Relaxed structures from a DFT study of AlH(CH3) adsorbed on Al/Sc-terminated Al3Sc(111)

They can include metastable forms and reference structures, such as a clean host or a free molecule. Learned potentials proposed many of the starting structures, and made any amorphous part.

A slab (Al49CH4Sc16), relaxed in rev-vdW-DF2 with the first 32 atoms held:
70
Lattice="11.5808 0 0 -5.7904 10.0292 0 0 0 25" pbc="T T F"
Sc 0 0 6
Al 2.895 0 6
Sc 5.79 0 6
Al 8.686 0 6
Al -1.448 2.507 6
Al 1.448 2.507 6
Al 4.343 2.507 6
Al 7.238 2.507 6
Sc -2.895 5.015 6
Al 0 5.015 6
Sc 2.895 5.015 6
Al 5.79 5.015 6
Al -4.343 7.522 6
Al -1.448 7.522 6
Al 1.448 7.522 6
Al 4.343 7.522 6
Al 1.448 0.836 8.364
Al 4.343 0.836 8.364
Al 7.238 0.836 8.364
Al 10.133 0.836 8.364
Sc 0 3.343 8.364
Al 2.895 3.343 8.364
Sc 5.79 3.343 8.364
Al 8.686 3.343 8.364
Al -1.448 5.85 8.364
Al 1.448 5.85 8.364
Al 4.343 5.85 8.364
Al 7.238 5.85 8.364
Sc -2.895 8.358 8.364
Al 0 8.358 8.364
Sc 2.895 8.358 8.364
Al 5.79 8.358 8.364
Sc 2.892 1.673 10.719
Sc 8.68 1.675 10.722
Sc -0.005 6.69 10.72
Sc 5.786 6.689 10.718
Al 0.005 1.698 10.759
Al 5.786 1.704 10.769
Al -1.415 4.16 10.789
Al 1.428 4.162 10.758
Al 4.37 4.166 10.765
Al 7.213 4.17 10.77
Al -2.9 6.712 10.77
Al 2.891 6.72 10.765
Al -4.318 9.177 10.765
Al -1.478 9.182 10.769
Al 1.47 9.181 10.769
Al 4.312 9.18 10.765
Sc 5.783 0.004 13.06
Sc -2.887 5.01 13.109
Sc 2.898 5.016 13.054
Sc 5.791 10.026 13.054
Al 10.103 2.442 13.215
Al 1.423 2.522 13.223
Al 4.354 2.528 13.248
Al 7.192 2.509 13.221
Al 5.772 4.988 13.231
Al 0.043 5.075 13.21
Al 1.471 7.543 13.239
Al -4.328 7.552 13.231
Al -1.471 7.561 13.22
Al -2.907 10.009 13.248
Al 2.889 9.998 13.239
Al 4.33 7.53 13.258
H 8.667 5.028 15.136
Al -1.459 4.194 15.277
H 0.197 3.253 17.004
C -0.753 3.804 17.062
H -1.467 3.195 17.638
H -0.575 4.736 17.62

A slab (Al49CH4Sc16), relaxed in rev-vdW-DF2 with the first 32 atoms held:
70
Lattice="11.5808 0 0 -5.7904 10.0292 0 0 0 25" pbc="T T F"
Sc 0 0 6
Al 2.895 0 6
Sc 5.79 0 6
Al 8.686 0 6
Al -1.448 2.507 6
Al 1.448 2.507 6
Al 4.343 2.507 6
Al 7.238 2.507 6
Sc -2.895 5.015 6
Al 0 5.015 6
Sc 2.895 5.015 6
Al 5.79 5.015 6
Al -4.343 7.522 6
Al -1.448 7.522 6
Al 1.448 7.522 6
Al 4.343 7.522 6
Al 1.448 0.836 8.364
Al 4.343 0.836 8.364
Al 7.238 0.836 8.364
Al 10.133 0.836 8.364
Sc 0 3.343 8.364
Al 2.895 3.343 8.364
Sc 5.79 3.343 8.364
Al 8.686 3.343 8.364
Al -1.448 5.85 8.364
Al 1.448 5.85 8.364
Al 4.343 5.85 8.364
Al 7.238 5.85 8.364
Sc -2.895 8.358 8.364
Al 0 8.358 8.364
Sc 2.895 8.358 8.364
Al 5.79 8.358 8.364
Sc 2.892 1.677 10.719
Sc 8.682 1.679 10.72
Sc -0.002 6.693 10.722
Al 2.904 6.708 10.749
Sc 5.786 6.686 10.717
Al -0.002 1.712 10.77
Al 5.787 1.692 10.768
Al -1.426 4.173 10.767
Al 1.417 4.169 10.768
Al 4.364 4.165 10.765
Al 7.206 4.163 10.773
Al -2.909 6.71 10.752
Al -4.326 9.185 10.761
Al -1.483 9.178 10.785
Al 1.473 9.181 10.782
Al 4.312 9.181 10.769
Sc -0.003 0.007 13.056
Sc 5.789 0 13.109
Sc 2.896 5.02 13.059
Sc 8.681 5.02 13.058
Al 4.361 2.546 13.221
Al 7.225 2.536 13.239
Al -0.005 5.017 13.221
Al 5.782 4.996 13.247
Al -4.336 7.545 13.228
Al -1.515 7.52 13.206
Al 1.516 7.527 13.19
Al 4.341 7.535 13.24
Al -2.929 10.025 13.227
Al 2.914 10.025 13.235
Al -1.429 2.536 13.259
Al 1.428 2.526 13.264
H 5.793 0.048 15.139
Al 0.022 8.404 15.294
H 0.048 6.534 17.061
C 0.043 7.632 17.094
H 0.937 7.963 17.645
H -0.842 7.954 17.665

A slab (Al49CH4Sc16), relaxed in rev-vdW-DF2 with the first 32 atoms held:
70
Lattice="11.5808 0 0 -5.7904 10.0292 0 0 0 25" pbc="T T F"
Sc 0 0 6
Al 2.895 0 6
Sc 5.79 0 6
Al 8.686 0 6
Al -1.448 2.507 6
Al 1.448 2.507 6
Al 4.343 2.507 6
Al 7.238 2.507 6
Sc -2.895 5.015 6
Al 0 5.015 6
Sc 2.895 5.015 6
Al 5.79 5.015 6
Al -4.343 7.522 6
Al -1.448 7.522 6
Al 1.448 7.522 6
Al 4.343 7.522 6
Al 1.448 0.836 8.364
Al 4.343 0.836 8.364
Al 7.238 0.836 8.364
Al 10.133 0.836 8.364
Sc 0 3.343 8.364
Al 2.895 3.343 8.364
Sc 5.79 3.343 8.364
Al 8.686 3.343 8.364
Al -1.448 5.85 8.364
Al 1.448 5.85 8.364
Al 4.343 5.85 8.364
Al 7.238 5.85 8.364
Sc -2.895 8.358 8.364
Al 0 8.358 8.364
Sc 2.895 8.358 8.364
Al 5.79 8.358 8.364
Sc 2.891 1.672 10.72
Sc 8.683 1.671 10.722
Sc -0.004 6.69 10.719
Sc 5.785 6.691 10.72
Al -0.002 1.708 10.772
Al 5.787 1.72 10.788
Al -1.427 4.167 10.763
Al 1.417 4.164 10.767
Al 4.359 4.178 10.758
Al 7.21 4.177 10.76
Al -2.898 6.728 10.772
Al 2.889 6.731 10.774
Al -4.326 9.183 10.762
Al -1.473 9.183 10.768
Al 1.459 9.186 10.763
Al 4.314 9.18 10.767
Sc 5.788 0.014 13.104
Sc -2.895 5.022 13.056
Sc 2.89 5.021 13.059
Sc 5.787 10.028 13.059
Al -1.419 2.533 13.234
Al 1.42 2.524 13.245
Al 4.265 2.525 13.207
Al 7.317 2.521 13.222
Al 5.782 4.977 13.215
Al -4.329 7.537 13.248
Al -1.476 7.524 13.243
Al 1.475 7.532 13.231
Al -2.921 9.988 13.205
Al 2.911 9.981 13.206
Al -0.007 4.998 13.252
Al 4.332 7.528 13.264
H -0.001 10.003 15.132
Al 5.773 1.651 15.276
H 5.791 3.558 16.998
C 5.768 2.461 17.059
H 6.645 2.132 17.639
H 4.865 2.168 17.617

A slab (Al49CH4Sc16), relaxed in rev-vdW-DF2 with the first 32 atoms held:
70
Lattice="11.5808 0 0 -5.7904 10.0292 0 0 0 25" pbc="T T F"
Sc 0 0 6
Al 2.895 0 6
Sc 5.79 0 6
Al 8.686 0 6
Al -1.448 2.507 6
Al 1.448 2.507 6
Al 4.343 2.507 6
Al 7.238 2.507 6
Sc -2.895 5.015 6
Al 0 5.015 6
Sc 2.895 5.015 6
Al 5.79 5.015 6
Al -4.343 7.522 6
Al -1.448 7.522 6
Al 1.448 7.522 6
Al 4.343 7.522 6
Al 1.448 0.836 8.364
Al 4.343 0.836 8.364
Al 7.238 0.836 8.364
Al 10.133 0.836 8.364
Sc 0 3.343 8.364
Al 2.895 3.343 8.364
Sc 5.79 3.343 8.364
Al 8.686 3.343 8.364
Al -1.448 5.85 8.364
Al 1.448 5.85 8.364
Al 4.343 5.85 8.364
Al 7.238 5.85 8.364
Sc -2.895 8.358 8.364
Al 0 8.358 8.364
Sc 2.895 8.358 8.364
Al 5.79 8.358 8.364
Sc 2.89 1.679 10.706
Sc 8.678 1.681 10.702
Al -2.871 6.683 10.739
Sc 0.01 6.678 10.71
Al 2.868 6.674 10.716
Sc 5.79 6.701 10.741
Al -4.332 9.212 10.744
Al -0.011 1.679 10.803
Al 5.782 1.713 10.774
Al -1.435 4.167 10.793
Al 1.411 4.153 10.778
Al 4.34 4.168 10.751
Al 7.221 4.17 10.773
Al -1.487 9.17 10.782
Al 1.473 9.178 10.772
Al 4.316 9.199 10.776
Sc 5.787 0.004 13.048
Al -4.068 7.621 13.033
Al 5.742 4.866 13.141
Sc 2.885 5.007 13.08
Sc 8.658 5.027 13.126
Al 4.153 7.532 13.085
Sc 5.785 9.941 13.142
Al 8.636 0.025 13.218
Al 2.918 0.033 13.27
Al -1.438 2.498 13.255
Al 1.418 2.498 13.257
Al 4.33 2.487 13.26
Al 7.227 2.488 13.261
Al -0.017 4.971 13.256
Al -1.365 7.518 13.271
Al 1.434 7.537 13.259
H 5.164 8.236 14.406
Al 6.019 6.672 14.993
C 5.956 6.811 16.954
H 4.935 7.039 17.295
H 6.625 7.61 17.307
H 6.273 5.866 17.419

A slab (Al49CH4Sc16), relaxed in rev-vdW-DF2 with the first 32 atoms held:
70
Lattice="11.5808 0 0 -5.7904 10.0292 0 0 0 25" pbc="T T F"
Sc 0 0 6
Al 2.895 0 6
Sc 5.79 0 6
Al 8.686 0 6
Al -1.448 2.507 6
Al 1.448 2.507 6
Al 4.343 2.507 6
Al 7.238 2.507 6
Sc -2.895 5.015 6
Al 0 5.015 6
Sc 2.895 5.015 6
Al 5.79 5.015 6
Al -4.343 7.522 6
Al -1.448 7.522 6
Al 1.448 7.522 6
Al 4.343 7.522 6
Al 1.448 0.836 8.364
Al 4.343 0.836 8.364
Al 7.238 0.836 8.364
Al 10.133 0.836 8.364
Sc 0 3.343 8.364
Al 2.895 3.343 8.364
Sc 5.79 3.343 8.364
Al 8.686 3.343 8.364
Al -1.448 5.85 8.364
Al 1.448 5.85 8.364
Al 4.343 5.85 8.364
Al 7.238 5.85 8.364
Sc -2.895 8.358 8.364
Al 0 8.358 8.364
Sc 2.895 8.358 8.364
Al 5.79 8.358 8.364
Sc 2.905 1.678 10.699
Sc 8.684 1.673 10.722
Al -1.437 4.184 10.727
Sc -0.021 6.674 10.715
Sc 5.798 6.683 10.718
Al 0.002 1.708 10.79
Al 5.787 1.704 10.782
Al 1.431 4.16 10.774
Al 4.364 4.166 10.768
Al 7.211 4.161 10.768
Al -2.904 6.735 10.773
Al 2.892 6.722 10.772
Al -4.33 9.206 10.773
Al -1.479 9.189 10.777
Al 1.453 9.174 10.755
Al 4.324 9.184 10.772
Sc -2.885 5.015 13.046
Sc 11.555 0.019 13.125
Al 8.662 0.063 13.115
Sc 2.91 5.049 13.094
Al 1.264 7.416 13.139
Sc 0.021 10.014 13.1
Al 1.497 2.531 13.229
Al 7.24 2.532 13.232
Al -1.414 2.585 13.174
Al -0.002 4.942 13.243
Al 5.815 4.946 13.237
Al 4.522 7.441 13.163
Al -4.276 7.55 13.239
Al -1.51 7.547 13.245
Al 2.893 0 13.252
Al 4.37 2.521 13.255
H 10.158 1.084 14.139
Al 2.847 8.212 14.98
C 2.873 8.339 16.943
H 1.871 8.581 17.328
H 3.568 9.125 17.272
H 3.194 7.386 17.389
